Relaxed structures: Fd-3m Y2Ti2O7(110) on Pm-3m BaSnO3(110)

1 cell of Y2Ti2O7(110) on 3 of BaSnO3(110), with [1-10] along [1-11]; the film is strained by +0.2% and +0.2% in the plane and +0.0% along its normal. The learned potential PET-MAD placed the film on the substrate, for up to three pairs of terminations. DFT then relaxed up to 6 Å on each side of the interface, with the rest of the substrate held and the rest of the film rigid, and the same atoms of each slab alone.

The interface (21 Ba, 147 O, 21 Sn, 24 Ti and 24 Y atoms), relaxed in r2SCAN+rVV10:
237
Lattice="4.1233 5.8312 0 -8.2465 5.8312 0 0 0 56" pbc="T T F"
O -6.184 4.471 6.739
O -2.061 4.47 6.739
O 2.063 4.471 6.739
Ba -4.122 5.684 7.747
Ba 0.001 5.684 7.747
Ba -4.122 11.515 7.747
O 0.001 2.621 7.891
O -4.122 8.452 7.891
O 0.001 8.452 7.891
Sn -2.06 2.974 7.988
Sn 2.063 2.974 7.988
Sn -2.06 8.805 7.988
O -6.185 7.136 9.186
O -2.061 7.136 9.186
O 2.062 7.136 9.186
O -2.065 4.23 9.559
O 2.058 4.23 9.559
O -2.065 10.061 9.559
O -0.001 0.017 10.818
Sn -6.185 5.826 10.822
O -4.124 5.848 10.818
Sn -2.062 5.826 10.822
O -0.001 5.848 10.818
Sn 2.061 5.826 10.822
Ba -0.002 2.889 10.868
Ba -4.126 8.72 10.868
Ba -0.003 8.72 10.868
O -2.062 1.458 12.291
O -6.185 4.373 12.291
O -2.062 4.373 12.291
O 2.062 4.373 12.291
O -6.185 7.289 12.291
O -2.062 7.289 12.291
Ba 0 0 13.749
O -4.123 2.916 13.749
Sn -2.062 2.916 13.749
O 0 2.916 13.749
Sn 2.062 2.916 13.749
Ba -4.123 5.831 13.749
Ba 0 5.831 13.749
O -4.123 8.747 13.749
Sn -2.062 8.747 13.749
O -2.062 1.458 15.206
O -6.185 4.373 15.206
O -2.062 4.373 15.206
O 2.062 4.373 15.206
O -6.185 7.289 15.206
O -2.062 7.289 15.206
O 0 0 16.664
Ba -4.123 2.916 16.664
Ba 0 2.916 16.664
Sn -6.185 5.831 16.664
O -4.123 5.831 16.664
Sn -2.062 5.831 16.664
O 0 5.831 16.664
Sn 2.062 5.831 16.664
Ba -4.123 8.747 16.664
O -2.062 1.458 18.122
O -6.185 4.373 18.122
O -2.062 4.373 18.122
O 2.062 4.373 18.122
O -6.185 7.289 18.122
O -2.062 7.289 18.122
Ba 0 0 19.58
O -4.123 2.916 19.58
Sn -2.062 2.916 19.58
O 0 2.916 19.58
Sn 2.062 2.916 19.58
Ba -4.123 5.831 19.58
Ba 0 5.831 19.58
O -4.123 8.747 19.58
Sn -2.062 8.747 19.58
O -2.062 1.458 21.038
O -6.185 4.373 21.038
O -2.062 4.373 21.038
O 2.062 4.373 21.038
O -6.185 7.289 21.038
O -2.062 7.289 21.038
O -8.235 5.843 22.393
Ba -4.124 8.748 22.447
Ba -0.003 2.878 22.474
Sn -6.208 5.834 22.523
Sn -2.076 5.812 22.505
O 0.001 5.849 22.455
Sn 2.103 5.843 22.481
O -4.135 5.862 22.518
Ba 0.004 8.733 22.474
O -2.093 4.21 23.801
O 2.101 4.317 23.819
O -2.031 10.093 23.821
O 2.09 7.21 24.037
O -6.234 7.162 24.149
O -2.051 7.187 24.102
Ba 0.114 5.752 25.218
O 0.077 2.834 25.333
Sn 2.074 3.034 25.337
Sn -2.176 8.796 25.35
Sn -1.973 2.906 25.414
O -4.189 8.522 25.37
Ba -4.254 5.748 25.492
O -0.045 8.58 25.581
Ba -0.033 0.038 26.173
O -1.996 4.713 26.358
O -2.091 10.174 26.728
O 2.069 4.401 26.792
O -1.951 1.965 27.189
O -0.197 6.083 27.674
O -2.443 7.348 27.806
Y -0.123 8.344 27.867
Ti -1.953 5.508 27.976
O -3.808 4.807 28.208
Y 1.372 5.115 28.874
O 3.544 5.764 29.25
O 1.013 3.043 29.381
Y -1.005 2.266 29.503
O -1.434 4.559 29.46
O -4.681 7.052 29.46
O -1.466 9.16 29.513
O 1.036 7.378 29.563
Ti -3.051 8.016 29.587
Ti -4.95 5.139 29.67
O -2.195 7.021 30.812
O -3.933 9.134 30.786
O -6.366 5.683 30.863
O -3.918 4.668 31.049
Y -6.119 8.114 31.027
Ti -4.165 11.108 30.988
Y 0.104 7.92 31.35
Ti -1.929 5.073 31.353
O -0.178 1.279 31.509
O 2.308 4.767 31.502
O -1.846 3.232 31.614
O -0.217 5.619 31.694
Ti -0.941 2.222 33.047
O 0.706 3.24 33.009
Ti 1.136 5.118 33.001
Y -5.237 5.172 33.014
O -2.659 5.663 33.011
O 1.476 7.068 33.035
O -5.136 7.373 32.957
O -1.023 8.8 33.035
O -3.435 10.528 33
Y -3.094 8.129 33.102
O -0.128 1.248 34.466
O -1.812 3.232 34.462
O 2.31 4.686 34.463
O -0.125 5.622 34.464
Ti -2 5.155 34.782
Y -6.124 8.069 34.785
Y 0.063 8.069 34.783
Ti -4.064 10.986 34.785
O -3.875 4.687 35.105
O -6.312 5.621 35.107
O -2.187 7.079 35.104
O -3.874 9.063 35.106
Y -0.971 2.239 36.566
O 1.092 2.969 36.566
O -1.348 4.691 36.566
Ti -5.091 5.154 36.566
Y 1.091 5.153 36.566
O 3.529 5.619 36.565
O -4.713 7.074 36.564
O 1.093 7.339 36.566
Ti -3.03 8.07 36.566
O -1.345 9.063 36.567
O -3.875 4.686 38.026
O -6.31 5.622 38.027
O -2.189 7.079 38.029
O -3.874 9.063 38.026
Ti -2.002 5.155 38.348
Y -6.122 8.069 38.346
Y 0.061 8.069 38.348
Ti -4.061 10.986 38.346
O -0.125 1.248 38.667
O -1.812 3.232 38.669
O 2.31 4.687 38.668
O -0.127 5.621 38.67
Ti -0.968 2.239 40.129
O 0.717 3.232 40.13
Y -5.094 5.153 40.129
Ti 1.093 5.154 40.129
O -2.656 5.619 40.129
O 1.472 7.074 40.127
O -5.092 7.339 40.13
Y -3.032 8.07 40.129
O -0.97 8.8 40.129
O -3.41 10.522 40.129
O -0.128 1.248 41.592
O -1.812 3.232 41.589
O 2.31 4.686 41.589
O -0.125 5.622 41.59
Ti -2 5.155 41.909
Y -6.124 8.069 41.911
Y 0.063 8.069 41.91
Ti -4.064 10.986 41.912
O -3.875 4.687 42.231
O -6.312 5.621 42.234
O -2.187 7.079 42.23
O -3.874 9.063 42.232
O -1.397 9.102 43.644
Y -1.058 2.376 43.705
O 1.043 3.002 43.653
O -1.354 4.702 43.708
Ti -5.032 5.104 43.675
Y 0.942 5.192 43.703
O 3.475 5.654 43.708
O -4.729 7.084 43.66
Ti -2.963 8.031 43.675
O 1.028 7.386 43.771
O -6.342 5.626 45.106
O -3.894 9.091 45.107
O -3.899 4.723 45.151
O -2.232 7.087 45.151
Y -6.018 7.994 45.264
Ti -4.014 10.953 45.305
O -0.059 1.324 45.77
O 2.255 4.604 45.77
Ti -2.107 5.23 45.786
Y 0.121 8.032 45.77
O -1.879 3.294 45.96
O -0.208 5.667 45.967
Ti -0.889 2.077 47.204
Ti 1.269 5.139 47.203
O -5.306 7.49 47.22
O -3.439 10.546 47.163
Y -5.18 5.201 47.261
O -2.91 5.8 47.345
O 1.546 7.025 47.295
Y -3.104 8.137 47.257
O -1.099 8.888 47.288
O 0.382 3.473 47.593
O -0.172 1.222 48.696
O 2.316 4.747 48.696
Y -6.32 8.219 48.908
Ti -3.881 10.86 48.878
O -6.299 5.728 49.23
O -3.981 9.014 49.227

The strained slab of Fd-3m Y2Ti2O7(110) alone (84 O, 24 Ti and 24 Y atoms), relaxed in r2SCAN+rVV10:
132
Lattice="4.1233 5.8312 0 -8.2465 5.8312 0 0 0 35.84" pbc="T T F"
O -1.9 3.2 7.048
O -0.104 5.732 7.045
Ti -1.804 5.037 7.387
Y -0.143 8.238 7.359
O -3.858 4.749 7.591
O -2.218 7.068 7.591
O -1.664 9.31 8.69
O 3.279 5.814 8.932
Y -1.034 2.318 9.016
O 0.97 3.074 8.997
Y 1.014 5.215 9.015
O -4.635 7.038 8.994
O 0.892 7.502 9.046
O -1.366 4.725 9.109
Ti -4.904 5.152 9.076
Ti -2.946 7.919 9.076
O -6.371 5.673 10.325
O -3.927 9.129 10.325
O -3.91 4.611 10.503
O -2.106 7.162 10.504
Y -6.062 8.048 10.521
Ti -4.157 11.073 10.495
Ti -1.941 5.131 10.955
Y 0.177 8.007 10.997
O -0.148 1.265 11.121
O 2.302 4.73 11.121
O -1.816 3.264 11.158
O -0.139 5.635 11.159
O -5.139 7.393 12.505
Ti -0.893 2.211 12.594
O 0.685 3.274 12.623
Ti 1.162 5.115 12.594
Y -5.238 5.201 12.563
O -2.687 5.659 12.56
O 1.471 7.092 12.603
Y -3.106 8.217 12.565
O -1.004 8.842 12.615
O -3.405 10.541 12.562
O -0.114 1.257 14.038
O -1.798 3.241 14.034
O 2.324 4.695 14.035
O -0.111 5.631 14.036
Ti -1.986 5.164 14.354
Y -6.11 8.078 14.357
Y 0.077 8.078 14.355
Ti -4.05 10.995 14.357
O -3.861 4.696 14.677
O -6.298 5.63 14.679
O -2.173 7.088 14.676
O -3.86 9.072 14.678
Y -0.957 2.248 16.138
O 1.106 2.978 16.137
O -1.334 4.7 16.138
Ti -5.077 5.163 16.138
Y 1.105 5.162 16.138
O 3.543 5.628 16.137
O -4.699 7.083 16.136
O 1.107 7.348 16.138
Ti -3.016 8.079 16.138
O -1.331 9.072 16.139
O -3.861 4.695 17.598
O -6.296 5.631 17.599
O -2.175 7.088 17.601
O -3.86 9.072 17.598
Ti -1.988 5.164 17.92
Y -6.108 8.078 17.918
Y 0.075 8.078 17.92
Ti -4.047 10.995 17.918
O -0.111 1.257 18.239
O -1.798 3.241 18.241
O 2.324 4.696 18.24
O -0.113 5.63 18.242
Ti -0.954 2.248 19.701
O 0.731 3.241 19.702
Y -5.08 5.162 19.701
Ti 1.107 5.163 19.701
O -2.642 5.628 19.701
O 1.486 7.083 19.699
O -5.078 7.348 19.701
Y -3.018 8.079 19.701
O -0.956 8.809 19.701
O -3.396 10.531 19.701
O -0.114 1.257 21.164
O -1.798 3.241 21.161
O 2.324 4.695 21.161
O -0.111 5.631 21.163
Ti -1.986 5.164 21.481
Y -6.11 8.078 21.483
Y 0.077 8.078 21.482
Ti -4.05 10.995 21.484
O -3.861 4.696 21.803
O -6.298 5.63 21.806
O -2.173 7.088 21.802
O -3.86 9.072 21.804
O 1.057 3.01 23.225
Ti -5.018 5.114 23.247
O -4.715 7.093 23.232
Ti -2.949 8.04 23.247
O -1.383 9.111 23.216
Y -1.044 2.385 23.277
O -1.34 4.71 23.28
Y 0.956 5.201 23.275
O 3.489 5.662 23.28
O 1.042 7.395 23.343
O -3.885 4.732 24.723
O -6.328 5.635 24.678
O -2.218 7.096 24.723
O -3.88 9.1 24.679
Y -6.004 8.002 24.836
Ti -4 10.962 24.877
O -0.045 1.333 25.342
O 2.269 4.613 25.342
Y 0.135 8.041 25.342
Ti -2.093 5.239 25.358
O -1.865 3.303 25.532
O -0.194 5.676 25.539
O -3.425 10.555 26.735
Ti -0.875 2.086 26.776
Ti 1.283 5.148 26.775
Y -5.166 5.21 26.833
O -5.292 7.499 26.792
Y -3.09 8.146 26.829
O -2.896 5.809 26.917
O 1.56 7.034 26.867
O -1.085 8.897 26.86
O 0.396 3.482 27.165
O -0.158 1.23 28.268
O 2.33 4.756 28.268
Ti -3.867 10.869 28.45
Y -6.306 8.228 28.48
O -6.285 5.737 28.802
O -3.967 9.023 28.799
